Relaxed structures from a DFT study of Cl2 adsorbed on amorphous Al2O3 with 7.2 OH per nm²

They can include metastable forms and reference structures, such as a clean host or a free molecule. Learned potentials proposed many of the starting structures, and made any amorphous part.

A slab (Al36Cl2H14O61), relaxed in r2SCAN+rVV10 with the first 52 atoms held:
113
Lattice="10.3634 0 0 -0.0736 10.699 0 0 0 29" pbc="T T F"
H 0.559 4.656 5
H 9.607 0.713 5.199
H 5.632 10.403 5.731
O 0.467 5.129 5.829
O 9.748 10.666 5.761
H 9.216 6.821 6.071
O 5.081 10.394 6.52
H 5.85 3.325 6.611
H 1.074 0.032 6.696
O 8.667 6.339 6.703
O 9.895 2.857 6.856
O 7.309 9.059 6.923
O 7.394 1.112 7.008
O 5.21 2.731 7.013
O 2.407 3.369 7.13
Al 9.449 4.684 7.081
Al 1.776 5.05 7.104
O 2.843 6.349 7.106
Al 8.641 10.293 7.097
O 1.708 0.529 7.281
Al 1.059 2.227 7.485
Al 5.694 1.061 7.626
O 7.882 4.029 7.639
O 9.609 8.793 7.656
Al 8.473 2.212 7.85
Al 5.698 9.097 7.78
Al 8.071 7.673 7.858
O 3.776 9.044 8.201
Al 3.864 3.176 8.336
O 0.419 4.942 8.326
O 9.387 0.712 8.424
Al 3.141 7.388 8.432
O 4.031 1.361 8.509
O 6.329 7.542 8.528
Al 2.936 10.63 8.5
O 5.972 10.427 8.972
Al 6.879 4.149 9.114
O 0.801 2.328 9.245
O 5.134 4.168 9.174
Al 10.305 8.272 9.16
O 1.593 7.613 9.329
O 9.011 7.104 9.36
O 7.605 2.534 9.503
O 2.728 4.054 9.619
Al 0.226 0.58 9.739
O 4.096 6.629 9.674
Al 0.954 4.024 9.782
O 1.936 10.629 9.955
O 7.274 5.504 10.122
Al 5.875 6.843 10.183
O 9.971 9.604 10.252
Al 4.009 4.947 10.604
Al 5.896 10.126 10.645
Al 8.892 5.936 10.7
O 10.052 4.545 10.953
Al 8.025 1.814 11.084
Al 1.981 7.268 11.082
O 9.754 1.329 11.218
O 6.368 8.444 11.187
O 4.393 10.528 11.503
O 6.918 0.542 11.565
O 2.467 5.648 11.56
O 5.234 5.966 11.619
O 0.256 7.42 11.662
Al 2.552 10.385 11.693
O 4.508 3.569 11.773
Al 10.085 9.124 11.897
O 2.735 8.523 12.064
O 7.645 3.113 12.192
O 2.304 1.422 12.317
O 8.604 5.924 12.511
O 0.879 10.215 12.53
Al 0.412 1.196 12.716
Al 3.486 2.582 12.83
Al 6.012 3.326 12.773
Al 9.667 4.36 12.805
Al 7.05 8.5 12.866
O 8.801 8.622 12.962
Al 5.301 0.215 13.067
Al 2.254 5.356 13.302
Al 5.121 6.131 13.323
O 0.28 2.905 13.359
O 5.07 1.907 13.486
O 0.536 5.511 13.532
Al 9.948 7.039 13.462
H 1.256 3.253 13.665
O 2.58 3.728 13.77
O 6.48 7.139 13.802
O 6.59 9.982 13.78
O 6.045 4.705 13.912
O 3.485 6.552 13.872
Al 2.837 8.325 13.942
O 3.82 10.001 13.906
O 9.422 0.887 13.95
Al 7.632 5.631 14.093
O 0.969 8.041 14.17
O 8.652 4.143 14.355
Al 8.021 10.64 14.644
Al 9.156 2.5 14.795
O 8.843 6.741 14.943
H 3.786 10.172 14.867
H 0.848 8.336 15.082
O 7.595 1.569 15.317
H 8.555 7.588 15.344
O 2.985 8.564 15.695
H 6.82 1.853 15.805
O 8.442 9.406 15.787
O 10.141 2.504 16.248
H 3.044 7.81 16.28
Cl 1.968 1.686 16.38
H -0.015 3.356 16.637
H 8.91 9.643 16.589
Cl 3.943 1.094 16.655

A slab (Al36Cl2H14O61), relaxed in r2SCAN+rVV10 with the first 52 atoms held:
113
Lattice="10.3634 0 0 -0.0736 10.699 0 0 0 29" pbc="T T F"
H 0.559 4.656 5
H 9.607 0.713 5.199
H 5.632 10.403 5.731
O 0.467 5.129 5.829
O 9.748 10.666 5.761
H 9.216 6.821 6.071
O 5.081 10.394 6.52
H 5.85 3.325 6.611
H 1.074 0.032 6.696
O 8.667 6.339 6.703
O 9.895 2.857 6.856
O 7.309 9.059 6.923
O 7.394 1.112 7.008
O 5.21 2.731 7.013
O 2.407 3.369 7.13
Al 9.449 4.684 7.081
Al 1.776 5.05 7.104
O 2.843 6.349 7.106
Al 8.641 10.293 7.097
O 1.708 0.529 7.281
Al 1.059 2.227 7.485
Al 5.694 1.061 7.626
O 7.882 4.029 7.639
O 9.609 8.793 7.656
Al 8.473 2.212 7.85
Al 5.698 9.097 7.78
Al 8.071 7.673 7.858
O 3.776 9.044 8.201
Al 3.864 3.176 8.336
O 0.419 4.942 8.326
O 9.387 0.712 8.424
Al 3.141 7.388 8.432
O 4.031 1.361 8.509
O 6.329 7.542 8.528
Al 2.936 10.63 8.5
O 5.972 10.427 8.972
Al 6.879 4.149 9.114
O 0.801 2.328 9.245
O 5.134 4.168 9.174
Al 10.305 8.272 9.16
O 1.593 7.613 9.329
O 9.011 7.104 9.36
O 7.605 2.534 9.503
O 2.728 4.054 9.619
Al 0.226 0.58 9.739
O 4.096 6.629 9.674
Al 0.954 4.024 9.782
O 1.936 10.629 9.955
O 7.274 5.504 10.122
Al 5.875 6.843 10.183
O 9.971 9.604 10.252
Al 4.009 4.947 10.604
Al 5.89 10.114 10.639
Al 8.89 5.931 10.702
O 10.061 4.553 10.956
Al 8.009 1.819 11.09
Al 1.989 7.27 11.085
O 9.739 1.328 11.205
O 6.382 8.446 11.192
O 4.389 10.523 11.495
O 6.88 0.554 11.576
O 2.479 5.653 11.571
O 5.232 5.976 11.623
O 0.272 7.431 11.674
Al 2.553 10.404 11.69
O 4.511 3.572 11.768
Al 10.096 9.13 11.898
O 2.733 8.537 12.068
O 7.615 3.123 12.175
O 2.31 1.432 12.315
O 8.621 5.931 12.514
O 0.877 10.233 12.538
Al 0.391 1.216 12.706
Al 3.491 2.592 12.83
Al 6.005 3.337 12.786
Al 9.691 4.37 12.819
Al 7.067 8.506 12.877
Al 5.358 0.243 13.023
O 8.821 8.633 12.976
O 0.32 2.925 13.316
Al 2.278 5.356 13.314
Al 5.131 6.146 13.328
O 5.064 1.909 13.491
O 0.562 5.529 13.546
Al 9.965 7.048 13.472
H 1.252 3.251 13.652
O 2.64 3.747 13.805
O 6.492 7.146 13.807
O 6.611 9.991 13.778
O 9.381 0.936 13.902
O 6.044 4.719 13.918
O 3.49 6.587 13.88
Al 2.849 8.35 13.928
O 3.841 10.001 13.903
Al 7.645 5.624 14.096
O 0.988 8.073 14.211
O 8.655 4.126 14.336
Al 8.057 10.63 14.65
H 3.857 10.243 14.843
Al 9.137 2.497 14.885
O 8.858 6.734 14.939
H 0.716 8.56 15
H 8.586 7.59 15.339
O 7.612 1.515 15.401
O 3.038 8.542 15.737
O 8.597 9.37 15.725
H 7.104 1.602 16.212
O 10.136 2.475 16.273
H 2.863 7.776 16.289
H 0.289 3.236 16.533
H 8.419 9.5 16.66
Cl 4.722 9.528 16.887
Cl 6.238 10.528 17.948

A slab (Al36Cl2H14O61), relaxed in r2SCAN+rVV10 with the first 52 atoms held:
113
Lattice="10.3634 0 0 -0.0736 10.699 0 0 0 29" pbc="T T F"
H 0.559 4.656 5
H 9.607 0.713 5.199
H 5.632 10.403 5.731
O 0.467 5.129 5.829
O 9.748 10.666 5.761
H 9.216 6.821 6.071
O 5.081 10.394 6.52
H 5.85 3.325 6.611
H 1.074 0.032 6.696
O 8.667 6.339 6.703
O 9.895 2.857 6.856
O 7.309 9.059 6.923
O 7.394 1.112 7.008
O 5.21 2.731 7.013
O 2.407 3.369 7.13
Al 9.449 4.684 7.081
Al 1.776 5.05 7.104
O 2.843 6.349 7.106
Al 8.641 10.293 7.097
O 1.708 0.529 7.281
Al 1.059 2.227 7.485
Al 5.694 1.061 7.626
O 7.882 4.029 7.639
O 9.609 8.793 7.656
Al 8.473 2.212 7.85
Al 5.698 9.097 7.78
Al 8.071 7.673 7.858
O 3.776 9.044 8.201
Al 3.864 3.176 8.336
O 0.419 4.942 8.326
O 9.387 0.712 8.424
Al 3.141 7.388 8.432
O 4.031 1.361 8.509
O 6.329 7.542 8.528
Al 2.936 10.63 8.5
O 5.972 10.427 8.972
Al 6.879 4.149 9.114
O 0.801 2.328 9.245
O 5.134 4.168 9.174
Al 10.305 8.272 9.16
O 1.593 7.613 9.329
O 9.011 7.104 9.36
O 7.605 2.534 9.503
O 2.728 4.054 9.619
Al 0.226 0.58 9.739
O 4.096 6.629 9.674
Al 0.954 4.024 9.782
O 1.936 10.629 9.955
O 7.274 5.504 10.122
Al 5.875 6.843 10.183
O 9.971 9.604 10.252
Al 4.009 4.947 10.604
Al 5.888 10.121 10.642
Al 8.888 5.935 10.713
O 10.053 4.55 10.955
Al 8.018 1.821 11.091
Al 1.99 7.266 11.08
O 9.745 1.326 11.208
O 6.384 8.454 11.189
O 2.466 5.641 11.549
O 4.391 10.522 11.52
O 6.883 0.558 11.581
O 5.228 5.973 11.618
O 0.27 7.427 11.663
Al 2.551 10.398 11.682
O 4.523 3.56 11.764
Al 10.104 9.128 11.894
O 2.73 8.54 12.063
O 7.646 3.121 12.191
O 2.318 1.422 12.327
O 8.617 5.933 12.531
O 0.88 10.232 12.541
Al 0.4 1.219 12.707
Al 3.505 2.585 12.83
Al 6.021 3.341 12.784
Al 9.657 4.377 12.823
Al 7.082 8.505 12.868
Al 5.371 0.232 13.043
O 8.832 8.646 12.975
O 0.304 2.93 13.327
Al 2.272 5.34 13.29
Al 5.14 6.144 13.327
O 5.078 1.903 13.502
O 0.564 5.527 13.537
Al 9.966 7.041 13.458
H 1.245 3.257 13.649
O 2.632 3.734 13.791
O 3.476 6.576 13.825
O 6.51 7.145 13.78
O 6.638 9.99 13.794
O 9.409 0.934 13.918
O 6.043 4.714 13.91
Al 2.853 8.317 13.925
O 3.911 9.928 13.953
Al 7.629 5.642 14.198
O 0.987 8.087 14.209
O 8.658 4.14 14.372
Al 8.078 10.641 14.649
H 0.634 8.724 14.844
Al 9.178 2.513 14.877
O 8.908 6.757 14.936
H 3.924 10.09 14.909
O 7.637 1.533 15.39
H 8.638 7.581 15.387
O 3.09 8.463 15.756
O 8.633 9.417 15.754
H 6.999 1.763 16.065
O 10.172 2.455 16.273
H 2.476 7.953 16.29
Cl 4.914 7.266 16.434
H 0.322 3.213 16.547
H 8.808 9.655 16.665
Cl 6.596 6.067 16.881
